Relaxed structures from a DFT study of an adatom of F on free-standing monolayer arsenene (buckled honeycomb)

They can include metastable forms and reference structures, such as a clean host or a free molecule. Learned potentials proposed many of the starting structures, and made any amorphous part.

A slab (As72F, charge +2, net moment 1 μB), relaxed in r2SCAN+rVV10:
73
Lattice="21.371 0 0 -10.6855 18.5078 0 0 0 17" pbc="T T F"
As 0.003 0.254 7.243
As -8.684 15.302 7.236
As 8.693 15.304 7.242
As 3.607 0.028 7.414
As 17.768 0.031 7.405
As 10.691 12.293 7.42
As 14.226 0.001 7.545
As -1.784 3.156 7.543
As -7.063 12.296 7.524
As -5.271 15.4 7.514
As 5.286 15.399 7.529
As 7.152 0.001 7.553
As 5.354 3.113 7.589
As 8.909 3.094 7.594
As 12.466 3.095 7.579
As 16.024 3.116 7.556
As 1.799 3.152 7.563
As 10.688 6.174 7.603
As 14.261 6.181 7.616
As 8.894 9.24 7.596
As 12.487 9.238 7.572
As 7.082 12.299 7.559
As -1.752 15.405 7.635
As 1.773 15.405 7.643
As 0.004 18.502 7.594
As -3.545 6.195 7.666
As 0.013 6.202 7.705
As 3.566 6.192 7.706
As 7.119 6.18 7.654
As -5.309 9.246 7.656
As 5.332 9.248 7.704
As -1.757 9.255 7.74
As -3.519 12.318 7.66
As 0.016 12.323 7.729
As 3.546 12.318 7.692
As 1.788 9.254 7.764
As 10.687 16.458 8.018
As 1.782 1.003 8.798
As 19.579 1.011 8.785
As 8.931 13.389 8.798
As 12.453 13.381 8.78
As -7.133 16.467 8.776
As 7.134 16.478 8.78
As 5.322 1.016 8.902
As 16.037 1.028 8.884
As 10.69 10.319 8.914
As 8.894 1.038 8.97
As 12.465 1.042 8.961
As -0.009 4.093 8.997
As 3.564 4.094 9.019
As 7.122 4.107 9.007
As 10.681 4.121 8.981
As 14.238 4.114 8.973
As 17.794 4.102 8.981
As 8.912 7.212 9.014
As 12.457 7.213 8.989
As 16.012 7.2 9.042
As 7.144 10.302 9.018
As 14.233 10.296 8.975
As -5.356 13.385 8.952
As 5.359 13.396 8.986
As -3.572 16.469 8.957
As -0.004 16.474 9.017
As 3.567 16.479 8.963
As -1.793 7.193 9.106
As 1.779 7.193 9.131
As 5.352 7.199 9.092
As -3.577 10.295 9.084
As -0.006 10.295 9.148
As 3.571 10.299 9.125
As -1.791 13.388 9.071
As 1.784 13.393 9.088
F 10.691 16.456 9.764

A slab (As72F, charge +1), relaxed in r2SCAN+rVV10:
73
Lattice="21.371 0 0 -10.6855 18.5078 0 0 0 17" pbc="T T F"
As 0 0.243 7.231
As -8.697 15.305 7.234
As 8.697 15.305 7.232
As 3.598 0.024 7.385
As 17.771 0.024 7.383
As 10.685 12.297 7.392
As -1.79 3.148 7.498
As 1.789 3.148 7.499
As 5.348 3.109 7.52
As 8.906 3.089 7.537
As 12.464 3.089 7.537
As 16.021 3.109 7.519
As 10.685 6.171 7.542
As 8.889 9.241 7.526
As 12.481 9.241 7.527
As -7.077 12.304 7.503
As 7.076 12.304 7.501
As -5.287 15.402 7.498
As 5.286 15.402 7.495
As -3.541 18.506 7.517
As 3.54 18.506 7.515
As -3.556 6.194 7.607
As -0.001 6.202 7.624
As 3.555 6.194 7.607
As 7.114 6.178 7.567
As 14.256 6.178 7.568
As -5.321 9.252 7.61
As 5.321 9.252 7.608
As -3.537 12.326 7.623
As 3.536 12.326 7.621
As -1.767 15.408 7.601
As 1.765 15.408 7.6
As -0.001 18.5 7.559
As -1.774 9.261 7.671
As 1.772 9.261 7.67
As -0.001 12.331 7.668
As 10.685 16.454 8.02
As 1.79 1.013 8.756
As 5.329 1.023 8.846
As 16.041 1.022 8.845
As 19.58 1.013 8.755
As 8.924 13.371 8.759
As 12.445 13.371 8.761
As -7.135 16.472 8.756
As 7.133 16.472 8.754
As 8.9 1.036 8.915
As 12.471 1.036 8.914
As -0.001 4.097 8.921
As 3.569 4.1 8.923
As 7.126 4.107 8.92
As 10.685 4.114 8.914
As 14.244 4.107 8.919
As 17.8 4.1 8.922
As 8.911 7.201 8.924
As 12.458 7.201 8.924
As 7.139 10.286 8.926
As 10.685 10.301 8.855
As 14.231 10.286 8.928
As -5.359 13.38 8.923
As 5.358 13.38 8.92
As -3.57 16.469 8.919
As 3.57 16.469 8.917
As -1.786 7.189 9.021
As 1.785 7.189 9.02
As 5.354 7.193 8.976
As 16.016 7.193 8.977
As -3.574 10.286 9.021
As 3.573 10.286 9.02
As -1.788 13.38 9.017
As 1.787 13.38 9.016
As 0 16.468 8.968
As 0 10.286 9.058
F 10.684 16.455 9.769

A slab (As72F, net moment 1 μB), relaxed in r2SCAN+rVV10:
73
Lattice="21.371 0 0 -10.6855 18.5078 0 0 0 17" pbc="T T F"
As 7.114 0.009 6.949
As 10.689 0.009 6.931
As 14.242 6.162 6.931
As 17.812 6.153 6.931
As -1.772 9.244 6.888
As 1.797 9.246 6.937
As 16.024 9.248 6.889
As -3.559 12.337 6.866
As 0.014 12.336 6.887
As 14.243 12.329 6.914
As -8.782 15.352 6.901
As -5.337 15.431 6.913
As -1.777 15.43 6.888
As 1.796 15.43 6.93
As 14.269 0.005 7.003
As 5.329 3.08 7.016
As 8.896 3.092 6.961
As 12.467 3.085 6.956
As 16.036 3.065 7.003
As 19.599 3.056 7.049
As 0.01 6.145 6.972
As 3.564 6.157 6.992
As 7.121 6.172 6.989
As 10.675 6.173 6.961
As 5.355 9.26 6.993
As 8.903 9.269 7.017
As 12.454 9.258 6.951
As 3.589 12.343 6.972
As 5.373 15.431 7.048
As 3.52 0.019 7.064
As 1.769 3.046 7.097
As 7.152 12.369 7.098
As 10.649 12.365 7.066
As 7.153 18.492 7.196
As 8.943 15.468 7.355
As 10.666 18.455 7.355
As -3.559 10.285 8.243
As -1.781 13.364 8.242
As 8.908 1.023 8.312
As 12.452 1.03 8.329
As 10.685 4.113 8.326
As 14.239 4.125 8.329
As -1.788 7.21 8.292
As 1.776 7.208 8.335
As 12.473 7.197 8.313
As 16.029 7.205 8.281
As -0.007 10.287 8.267
As 3.551 10.282 8.335
As 14.266 10.271 8.289
As -5.332 13.361 8.258
As 1.767 13.368 8.292
As 12.506 13.387 8.338
As -7.122 16.407 8.337
As -3.543 16.442 8.288
As -0.006 16.448 8.281
As 5.363 1.014 8.377
As 15.987 1.052 8.439
As -0.016 4.136 8.412
As 3.569 4.126 8.402
As 7.13 4.112 8.357
As 17.801 4.136 8.358
As 5.34 7.2 8.359
As 8.909 7.193 8.358
As 7.116 10.27 8.403
As 10.709 10.272 8.378
As 5.315 13.371 8.412
As 3.538 16.448 8.357
As 1.832 1.05 8.559
As 19.547 1.116 8.583
As 8.912 13.314 8.559
As 7.027 16.445 8.582
As 10.585 16.511 8.89
F 9.45 17.164 10.134

A slab (As72F, net moment 1 μB), relaxed in r2SCAN+rVV10:
73
Lattice="21.371 0 0 -10.6855 18.5078 0 0 0 17" pbc="T T F"
F 8.905 16.843 6.862
As 8.904 15.54 8.113
As 0.055 0.08 8.405
As 17.754 0.081 8.405
As -8.862 15.388 8.436
As 5.3 15.388 8.435
As -1.781 3.132 8.544
As 3.574 0.023 8.577
As 14.235 0.024 8.577
As 1.799 3.103 8.629
As 16.01 3.103 8.629
As -3.56 12.33 8.63
As -0.002 12.33 8.63
As 3.565 12.311 8.616
As 14.244 12.311 8.617
As -5.328 15.421 8.586
As -1.781 15.424 8.627
As 1.766 15.421 8.586
As 7.13 0.009 8.653
As 10.679 0.009 8.653
As 5.351 3.096 8.701
As 8.905 3.093 8.728
As 12.458 3.097 8.701
As -3.569 6.182 8.656
As 0.007 6.182 8.656
As 3.571 6.172 8.712
As 14.238 6.172 8.713
As 1.785 9.246 8.677
As 5.343 9.231 8.711
As 8.905 9.24 8.746
As 12.466 9.23 8.712
As 16.024 9.246 8.678
As -1.781 9.253 8.66
As 7.159 12.31 8.661
As 10.651 12.31 8.662
As 7.128 6.168 8.758
As 10.681 6.168 8.759
As 7.176 16.446 9.64
As 10.632 16.446 9.641
As 19.59 0.998 9.789
As 1.76 1.006 9.939
As 16.049 1.006 9.939
As 5.345 13.411 9.93
As 12.464 13.411 9.932
As -7.161 16.441 9.893
As 3.599 16.441 9.892
As 5.327 1.004 10.018
As 12.482 1.004 10.018
As -0.014 4.096 9.98
As 17.823 4.096 9.981
As -1.781 7.195 10.028
As -3.559 10.29 10.027
As -0.003 10.29 10.026
As 3.557 10.294 10.044
As 14.252 10.294 10.046
As -5.353 13.374 9.974
As -1.781 13.368 9.997
As 1.791 13.374 9.973
As -3.572 16.441 9.995
As 0.01 16.441 9.994
As 8.905 1.008 10.054
As 3.548 4.1 10.06
As 7.119 4.097 10.109
As 10.69 4.097 10.109
As 14.261 4.1 10.061
As 1.771 7.197 10.058
As 5.334 7.196 10.11
As 8.904 7.193 10.138
As 12.475 7.196 10.111
As 16.038 7.197 10.059
As 7.112 10.281 10.088
As 10.697 10.281 10.089
As 8.905 13.229 10.092

A slab (As72F, net moment 1 μB), relaxed in r2SCAN+rVV10:
73
Lattice="21.371 0 0 -10.6855 18.5078 0 0 0 17" pbc="T T F"
As 10.705 0.001 6.944
As -3.544 6.148 6.939
As 14.257 6.156 6.948
As -5.331 9.24 6.903
As -1.756 9.237 6.896
As 1.814 9.238 6.946
As -7.112 12.32 6.93
As -3.544 12.33 6.878
As 0.03 12.329 6.897
As -8.771 15.346 6.928
As -5.32 15.424 6.925
As -1.76 15.422 6.899
As 1.812 15.421 6.941
As 7.132 0.002 6.96
As -1.758 3.052 7.05
As 5.348 3.073 7.024
As 8.914 3.084 6.976
As 12.483 3.078 6.972
As 16.049 3.059 7.013
As 0.028 6.139 6.976
As 3.582 6.15 7
As 7.139 6.164 7.004
As 10.693 6.166 6.981
As 5.373 9.251 7.006
As 8.92 9.26 7.035
As 12.47 9.25 6.97
As 3.605 12.333 6.983
As 3.597 18.505 7.013
As 3.539 0.01 7.069
As 1.788 3.041 7.098
As 7.168 12.358 7.109
As 10.667 12.355 7.08
As 5.385 15.422 7.056
As 7.164 18.487 7.197
As 8.946 15.457 7.348
As 10.678 18.458 7.343
As 8.924 1.015 8.325
As 12.468 1.021 8.342
As 10.701 4.105 8.343
As 14.256 4.117 8.344
As -1.77 7.202 8.298
As 1.792 7.2 8.342
As 12.49 7.189 8.332
As 16.048 7.198 8.295
As -3.542 10.277 8.254
As 0.01 10.279 8.277
As 3.567 10.274 8.347
As 14.284 10.263 8.306
As -5.314 13.354 8.272
As -1.765 13.356 8.253
As 1.783 13.359 8.302
As -3.525 16.434 8.299
As 0.01 16.439 8.292
As 5.379 1.007 8.384
As 16.003 1.045 8.446
As 0.001 4.128 8.412
As 3.586 4.117 8.408
As 7.146 4.104 8.37
As 17.818 4.13 8.364
As 5.356 7.191 8.371
As 8.925 7.184 8.376
As 7.133 10.262 8.418
As 10.724 10.264 8.396
As 5.331 13.363 8.421
As 12.524 13.373 8.356
As -7.098 16.403 8.35
As 3.553 16.439 8.367
As 1.845 1.042 8.556
As 19.563 1.111 8.58
As 8.927 13.309 8.566
As 7.042 16.439 8.584
As 10.599 16.506 8.864
F 9.476 17.155 10.122

A slab (As72F, charge +1), relaxed in HSE06:
73
Lattice="21.3954 0 0 -10.6977 18.5289 0 0 0 17" pbc="T T F"
As -0.001 0.241 7.236
As -8.707 15.321 7.239
As 8.706 15.321 7.236
As 3.603 0.023 7.387
As 17.789 0.024 7.384
As 10.697 12.307 7.391
As 5.355 3.112 7.527
As 8.916 3.091 7.548
As 12.478 3.091 7.547
As 16.039 3.112 7.525
As -1.792 3.152 7.501
As 1.791 3.152 7.502
As 8.898 9.248 7.531
As 12.496 9.248 7.531
As -7.083 12.315 7.505
As 7.081 12.314 7.502
As -5.292 15.417 7.502
As 5.29 15.417 7.499
As -3.544 18.525 7.524
As 3.542 18.525 7.522
As -3.56 6.2 7.617
As -0.001 6.209 7.635
As 3.558 6.2 7.618
As 7.122 6.183 7.577
As 10.697 6.175 7.552
As 14.272 6.183 7.576
As -5.327 9.26 7.619
As 5.325 9.26 7.618
As -3.54 12.337 7.634
As 3.538 12.337 7.632
As -1.768 15.423 7.612
As 1.766 15.423 7.611
As -0.001 18.519 7.57
As -1.775 9.27 7.685
As 1.774 9.27 7.685
As -0.001 12.343 7.682
As 10.697 16.471 8.024
As 19.599 1.014 8.75
As 7.137 16.49 8.749
As 1.793 1.015 8.752
As 5.334 1.022 8.845
As 16.059 1.022 8.844
As 8.932 13.381 8.753
As 12.461 13.381 8.756
As -7.139 16.489 8.753
As 8.909 1.035 8.919
As 12.485 1.035 8.918
As -0.001 4.098 8.921
As 3.573 4.102 8.924
As 7.134 4.11 8.923
As 10.697 4.117 8.919
As 14.26 4.11 8.922
As 17.821 4.102 8.923
As 8.921 7.207 8.926
As 12.472 7.207 8.926
As 7.148 10.297 8.926
As 10.697 10.311 8.852
As 14.246 10.296 8.928
As -5.367 13.393 8.922
As 5.365 13.393 8.92
As -3.575 16.486 8.921
As 3.574 16.485 8.919
As -1.789 7.194 9.027
As 1.787 7.194 9.028
As 5.36 7.199 8.982
As 16.034 7.199 8.981
As -3.579 10.296 9.028
As 3.578 10.296 9.027
As -1.791 13.394 9.024
As 1.79 13.394 9.023
As 0 16.485 8.974
As -0.001 10.295 9.067
F 10.695 16.472 9.764

A slab (As72F, net moment 1 μB), relaxed in HSE06:
73
Lattice="21.3954 0 0 -10.6977 18.5289 0 0 0 17" pbc="T T F"
As -3.561 12.35 6.847
As 7.12 0.009 6.936
As 10.699 0.009 6.913
As 8.905 3.096 6.948
As 12.479 3.09 6.939
As 10.687 6.182 6.948
As 14.257 6.172 6.913
As 17.833 6.161 6.914
As -1.771 9.253 6.871
As 1.801 9.254 6.928
As 12.467 9.271 6.936
As 16.045 9.256 6.869
As 0.017 12.348 6.871
As 14.262 12.341 6.903
As -8.785 15.367 6.925
As -5.339 15.449 6.903
As -1.776 15.447 6.868
As 1.799 15.446 6.913
As 14.281 0.005 6.987
As 5.334 3.083 7.01
As 16.051 3.071 6.988
As 19.618 3.062 7.044
As 0.013 6.151 6.963
As 3.569 6.163 6.989
As 7.129 6.178 6.983
As 5.363 9.269 6.988
As 8.912 9.28 7.01
As 3.595 12.355 6.963
As 5.375 15.45 7.043
As 3.523 0.016 7.065
As 1.772 3.049 7.096
As 7.161 12.382 7.095
As 10.663 12.383 7.065
As 7.153 18.517 7.189
As 8.932 15.488 7.356
As 10.666 18.491 7.356
As -3.561 10.295 8.217
As -0.006 10.298 8.248
As -5.331 13.372 8.238
As -1.781 13.378 8.217
As 8.918 1.023 8.291
As 12.462 1.032 8.305
As 7.14 4.116 8.343
As 10.697 4.118 8.306
As 14.252 4.132 8.306
As 17.817 4.146 8.339
As -1.79 7.218 8.272
As 1.778 7.216 8.323
As 5.348 7.207 8.349
As 8.921 7.2 8.344
As 12.488 7.206 8.292
As 16.049 7.214 8.257
As 3.555 10.294 8.323
As 14.288 10.278 8.266
As 1.769 13.383 8.271
As 12.533 13.383 8.336
As -7.106 16.425 8.336
As -3.54 16.458 8.266
As -0.006 16.465 8.256
As 3.536 16.468 8.338
As 5.372 1.015 8.363
As 15.997 1.058 8.419
As -0.017 4.142 8.401
As 3.575 4.13 8.393
As 7.126 10.28 8.393
As 10.722 10.282 8.363
As 5.32 13.385 8.4
As 1.834 1.052 8.553
As 19.557 1.125 8.576
As 8.921 13.328 8.552
As 7.022 16.471 8.575
As 10.59 16.533 8.863
F 9.51 17.156 10.153

A slab (As72F, charge -1), relaxed in r2SCAN+rVV10:
73
Lattice="21.371 0 0 -10.6855 18.5078 0 0 0 17" pbc="T T F"
As -1.78 9.251 7.03
As -3.573 12.351 7.033
As 0.01 12.351 7.033
As 7.116 0.017 7.137
As 10.693 0.017 7.137
As 0.012 6.148 7.089
As 17.801 6.147 7.088
As 3.569 6.165 7.139
As 14.241 6.165 7.138
As 1.797 9.253 7.071
As 5.357 9.262 7.146
As 12.453 9.262 7.146
As 16.013 9.251 7.07
As 3.593 12.351 7.103
As 14.216 12.351 7.102
As -1.781 15.447 7.068
As -5.365 15.452 7.098
As 1.802 15.452 7.098
As 3.531 0.016 7.204
As 14.277 0.014 7.203
As 19.593 3.034 7.157
As 1.777 3.061 7.198
As 5.338 3.088 7.181
As 8.905 3.096 7.171
As 12.471 3.089 7.18
As 16.033 3.059 7.196
As 7.129 6.174 7.176
As 10.682 6.175 7.176
As 8.906 9.266 7.191
As 7.148 12.365 7.212
As 10.662 12.366 7.212
As 5.391 15.454 7.178
As 12.417 15.457 7.176
As 8.904 15.472 7.396
As 7.157 18.492 7.39
As 10.648 18.496 7.39
As -1.78 7.207 8.419
As -3.555 10.292 8.398
As -0.007 10.293 8.398
As -5.338 13.371 8.428
As -1.782 13.366 8.398
As 1.776 13.371 8.429
As 5.349 1.023 8.538
As 8.905 1.022 8.512
As 12.461 1.024 8.537
As -0.026 4.124 8.502
As 3.555 4.13 8.537
As 7.122 4.117 8.543
As 10.687 4.118 8.543
As 14.255 4.129 8.535
As 17.838 4.122 8.499
As 1.768 7.214 8.462
As 5.333 7.209 8.517
As 8.905 7.204 8.548
As 12.478 7.209 8.518
As 16.044 7.212 8.46
As 3.546 10.293 8.469
As 7.112 10.288 8.547
As 10.699 10.289 8.548
As 14.265 10.293 8.468
As 5.326 13.391 8.521
As 12.484 13.393 8.519
As -7.132 16.435 8.515
As -3.559 16.442 8.463
As -0.004 16.442 8.463
As 3.569 16.433 8.516
As 1.803 1.052 8.636
As 16.004 1.05 8.636
As 8.905 13.347 8.646
As 19.586 1.046 8.776
As 7.113 16.454 8.782
As 10.697 16.457 8.778
F 8.902 17.51 9.97

A slab (As72F, charge -1), relaxed in r2SCAN+rVV10:
73
Lattice="21.371 0 0 -10.6855 18.5078 0 0 0 17" pbc="T T F"
As -1.782 9.241 7.008
As 1.797 9.246 7.049
As 16.011 9.246 7.049
As -3.575 12.348 7.006
As 0.012 12.348 7.006
As -1.782 15.445 7.048
As 7.113 0.013 7.127
As 10.694 0.013 7.126
As 0.008 6.136 7.093
As 17.8 6.136 7.092
As 3.565 6.157 7.129
As 14.242 6.157 7.127
As 5.356 9.258 7.126
As 12.451 9.259 7.125
As 3.597 12.35 7.086
As 14.211 12.35 7.088
As -5.369 15.451 7.089
As 1.806 15.451 7.086
As 3.527 0.012 7.211
As 14.281 0.012 7.209
As 19.59 3.027 7.194
As 1.771 3.053 7.214
As 5.334 3.083 7.174
As 8.904 3.091 7.154
As 12.473 3.082 7.171
As 16.037 3.053 7.213
As 7.126 6.169 7.154
As 10.681 6.169 7.153
As 8.904 9.265 7.17
As 7.148 12.365 7.208
As 10.66 12.366 7.208
As 5.396 15.457 7.184
As 12.414 15.456 7.187
As 8.903 15.468 7.412
As 7.16 18.488 7.415
As 10.647 18.489 7.414
As -1.782 7.209 8.414
As 16.039 7.214 8.45
As -3.555 10.289 8.372
As -0.008 10.289 8.372
As 3.543 10.289 8.448
As 14.264 10.288 8.447
As -5.336 13.364 8.41
As -1.781 13.36 8.371
As 1.773 13.365 8.408
As -3.557 16.436 8.449
As -0.006 16.436 8.447
As 5.351 1.021 8.535
As 8.904 1.019 8.498
As 12.456 1.021 8.532
As -0.023 4.125 8.525
As 3.558 4.128 8.536
As 7.124 4.115 8.526
As 10.685 4.115 8.524
As 14.249 4.128 8.534
As 17.831 4.125 8.524
As 1.768 7.214 8.451
As 5.333 7.206 8.498
As 8.904 7.2 8.524
As 12.475 7.205 8.496
As 7.11 10.281 8.531
As 10.697 10.281 8.531
As 5.323 13.386 8.515
As 12.485 13.385 8.517
As -7.128 16.428 8.519
As 3.566 16.428 8.516
As 8.903 13.337 8.65
As 1.807 1.045 8.654
As 16 1.045 8.653
As 19.589 1.041 8.803
As 7.115 16.447 8.803
As 10.694 16.446 8.8
F 8.899 17.472 9.994

A slab (As72F, charge -1), relaxed in HSE06:
73
Lattice="21.3954 0 0 -10.6977 18.5289 0 0 0 17" pbc="T T F"
As -1.783 9.252 7.024
As -3.577 12.359 7.022
As 0.011 12.359 7.024
As 7.123 0.013 7.143
As 10.705 0.013 7.142
As 0.009 6.143 7.099
As 17.819 6.143 7.098
As 3.572 6.165 7.146
As 14.257 6.165 7.142
As 1.799 9.255 7.066
As 5.362 9.266 7.145
As 12.466 9.266 7.142
As 16.03 9.255 7.064
As 3.599 12.361 7.099
As 14.23 12.362 7.096
As -5.373 15.466 7.096
As -1.783 15.46 7.064
As 1.806 15.466 7.097
As 3.535 0.011 7.213
As 14.294 0.011 7.211
As 19.612 3.024 7.189
As 1.776 3.058 7.214
As 5.343 3.087 7.19
As 8.914 3.094 7.179
As 12.485 3.086 7.188
As 16.053 3.058 7.212
As 7.135 6.175 7.18
As 10.692 6.174 7.179
As 8.914 9.27 7.189
As 7.155 12.375 7.213
As 10.673 12.374 7.212
As 5.404 15.473 7.189
As 12.426 15.473 7.189
As 8.914 15.484 7.407
As 7.168 18.509 7.407
As 10.66 18.51 7.407
As -1.784 7.213 8.417
As -3.559 10.299 8.382
As -0.008 10.299 8.384
As -5.343 13.379 8.415
As -1.783 13.374 8.382
As 1.777 13.38 8.416
As 5.355 1.019 8.54
As 8.914 1.017 8.512
As 12.473 1.019 8.538
As -0.025 4.124 8.517
As 3.56 4.129 8.542
As 7.13 4.117 8.545
As 10.699 4.118 8.543
As 14.269 4.13 8.539
As 17.854 4.124 8.516
As 1.768 7.219 8.459
As 5.337 7.213 8.515
As 8.915 7.208 8.544
As 12.491 7.213 8.512
As 16.06 7.219 8.456
As 3.547 10.301 8.459
As 7.119 10.294 8.541
As 10.71 10.294 8.539
As 14.281 10.3 8.455
As 5.33 13.4 8.517
As 12.498 13.399 8.515
As -7.137 16.446 8.515
As 3.572 16.447 8.515
As -3.563 16.453 8.456
As -0.004 16.453 8.456
As 1.809 1.045 8.644
As 16.019 1.046 8.643
As 8.914 13.352 8.644
As 19.611 1.033 8.796
As 7.125 16.468 8.791
As 10.707 16.466 8.788
F 8.907 17.514 9.978

A slab (As72F, charge -2, net moment 1 μB), relaxed in r2SCAN+rVV10:
73
Lattice="21.371 0 0 -10.6855 18.5078 0 0 0 17" pbc="T T F"
As 1.775 15.42 6.941
As 7.101 0.025 7.03
As 10.682 0.025 7.011
As 14.268 0.035 6.997
As 17.865 0.031 7.045
As -1.79 9.225 7.023
As 1.791 9.223 7.029
As -3.581 12.329 7.01
As 3.582 12.323 7.013
As -0.001 12.353 6.952
As -5.374 15.431 7.027
As -1.769 15.416 6.953
As 5.384 15.422 7
As 3.509 0.033 7.147
As 8.895 3.091 7.089
As 12.468 3.086 7.073
As 16.066 3.113 7.128
As 0.002 6.109 7.145
As 7.09 6.15 7.108
As 14.275 6.148 7.086
As 17.802 6.121 7.145
As 10.682 6.166 7.065
As 5.343 9.243 7.091
As 16.024 9.244 7.07
As 8.9 9.253 7.067
As 12.464 9.254 7.059
As 7.126 12.339 7.078
As 14.235 12.342 7.073
As 10.68 12.374 7.093
As 8.948 15.441 7.133
As 5.307 3.116 7.167
As 3.572 6.123 7.167
As 12.42 15.441 7.151
As -0.028 0.052 7.4
As -1.749 3.037 7.399
As 1.734 3.059 7.389
As -0.001 10.286 8.343
As -1.755 13.382 8.33
As 1.756 13.388 8.324
As -3.559 16.45 8.344
As 0.006 16.421 8.323
As 3.574 16.459 8.312
As 8.905 1.007 8.404
As 12.468 1.006 8.391
As 16.059 0.981 8.396
As 10.689 4.111 8.436
As 8.917 7.204 8.433
As 12.457 7.201 8.422
As -3.55 10.29 8.392
As 3.543 10.293 8.405
As 7.123 10.286 8.44
As 10.684 10.272 8.425
As 14.247 10.282 8.426
As -5.331 13.374 8.395
As 5.323 13.379 8.395
As 7.097 16.501 8.399
As 5.351 0.993 8.464
As 7.118 4.119 8.491
As 14.256 4.109 8.462
As -1.762 7.219 8.453
As 1.754 7.223 8.463
As 5.346 7.189 8.492
As 16.023 7.187 8.465
As 8.905 13.376 8.468
As 12.455 13.368 8.471
As -7.096 16.459 8.457
As 3.602 4.137 8.617
As 17.754 4.135 8.598
As 10.675 16.394 8.603
As 1.821 0.99 8.732
As -0.013 4.17 8.732
As 19.618 1.047 8.857
F -0.3 1.886 10.059

A slab (As72F, charge +1), relaxed in HSE06:
73
Lattice="21.3954 0 0 -10.6977 18.5289 0 0 0 17" pbc="T T F"
As 10.693 0 6.815
As 12.48 3.089 6.801
As 16.064 3.075 6.828
As -3.554 6.194 6.849
As 14.261 6.181 6.815
As 3.586 18.521 6.829
As 7.119 0.013 6.915
As -1.747 3.071 6.926
As 8.899 3.095 6.858
As 0.017 6.159 6.941
As 7.116 6.186 6.907
As 10.685 6.187 6.858
As -5.354 9.303 6.868
As -1.778 9.27 6.903
As 1.787 9.263 6.938
As 12.464 9.269 6.914
As -0.002 12.346 6.903
As 3.59 12.348 6.942
As -3.579 12.361 6.94
As -1.82 15.426 6.868
As 1.774 15.422 6.85
As 5.381 15.419 6.927
As 5.321 3.079 6.971
As 3.556 6.168 6.957
As 5.352 9.279 6.956
As 8.91 9.294 6.969
As -7.121 12.408 7.006
As -8.564 15.241 6.961
As -5.395 15.403 7.006
As 7.18 18.502 7.018
As 1.781 3.026 7.079
As 7.186 12.387 7.078
As 10.689 12.384 7.125
As -7.162 18.523 7.128
As 9.037 15.47 7.415
As 10.734 18.41 7.416
As 8.948 1.038 8.227
As 12.485 1.033 8.173
As 10.71 4.111 8.198
As 14.264 4.112 8.173
As 17.806 4.131 8.223
As 12.49 7.173 8.227
As 16.024 7.207 8.205
As -0.013 16.49 8.206
As 3.542 16.484 8.224
As 16.009 1.052 8.251
As 7.147 4.124 8.272
As -1.802 7.205 8.264
As 1.776 7.212 8.32
As 5.351 7.205 8.306
As 8.917 7.191 8.272
As -3.579 10.283 8.277
As -0.011 10.301 8.29
As 3.557 10.298 8.32
As 14.252 10.26 8.292
As -1.78 13.4 8.277
As 1.774 13.4 8.265
As -3.543 16.498 8.291
As 5.398 1.038 8.371
As 19.527 1.131 8.448
As -0.034 4.13 8.356
As 3.575 4.135 8.369
As 10.716 10.249 8.369
As 7.122 10.279 8.368
As -5.335 13.374 8.392
As 5.322 13.406 8.356
As 7.002 16.495 8.448
As 12.488 13.407 8.496
As -7.15 16.454 8.5
As 1.84 1.07 8.602
As 8.91 13.314 8.601
As 10.531 16.567 9.072
F 9.347 17.25 10.199

A slab (As72F, net moment 1 μB), relaxed in HSE06:
73
Lattice="21.3954 0 0 -10.6977 18.5289 0 0 0 17" pbc="T T F"
As -1.784 9.261 6.829
As 1.792 9.259 6.847
As 3.565 6.148 6.92
As 14.264 6.149 6.924
As 0.01 6.167 6.897
As 7.133 6.154 6.925
As 10.697 6.154 6.927
As 17.818 6.168 6.899
As 5.357 9.254 6.893
As 8.915 9.256 6.922
As 12.473 9.254 6.9
As 16.036 9.26 6.854
As -3.573 12.364 6.861
As 0.005 12.364 6.856
As 3.581 12.358 6.906
As 14.248 12.358 6.917
As -1.784 15.456 6.922
As 7.118 0.001 6.988
As 10.71 0.001 6.985
As 5.334 3.066 7.004
As 8.915 3.074 6.968
As 12.495 3.067 7.003
As -1.783 3.217 6.967
As 7.146 12.361 6.991
As 10.685 12.361 6.997
As -5.37 15.458 6.971
As 1.802 15.459 6.963
As 3.522 0.001 7.113
As 14.307 0.002 7.108
As 1.769 3.031 7.077
As 16.06 3.032 7.077
As 12.457 15.45 7.071
As 5.372 15.45 7.062
As 8.916 15.457 7.217
As 7.176 18.504 7.373
As 10.652 18.503 7.378
As -1.783 7.222 8.226
As 1.786 7.23 8.248
As -3.562 10.289 8.201
As -0.002 10.289 8.196
As 3.557 10.28 8.238
As 14.272 10.279 8.248
As -1.782 13.365 8.236
As 8.915 1.022 8.342
As 7.135 4.12 8.327
As 10.694 4.119 8.327
As 5.346 7.203 8.269
As 8.914 7.195 8.282
As 12.483 7.202 8.273
As 16.043 7.229 8.254
As 7.124 10.263 8.292
As 10.704 10.262 8.297
As 5.328 13.342 8.345
As -5.34 13.358 8.272
As 1.774 13.358 8.263
As -3.558 16.453 8.323
As -0.007 16.452 8.319
As 5.366 1.026 8.398
As 12.463 1.025 8.394
As 3.567 4.139 8.359
As 14.262 4.138 8.36
As -0.019 4.166 8.353
As 17.849 4.165 8.354
As 8.913 13.31 8.434
As 12.5 13.342 8.355
As -7.117 16.435 8.42
As 3.55 16.434 8.411
As 1.827 1.056 8.572
As 16.001 1.054 8.569
As 7.074 16.364 8.6
As 10.752 16.365 8.606
As 19.61 0.898 8.868
F 8.907 18.193 10.171
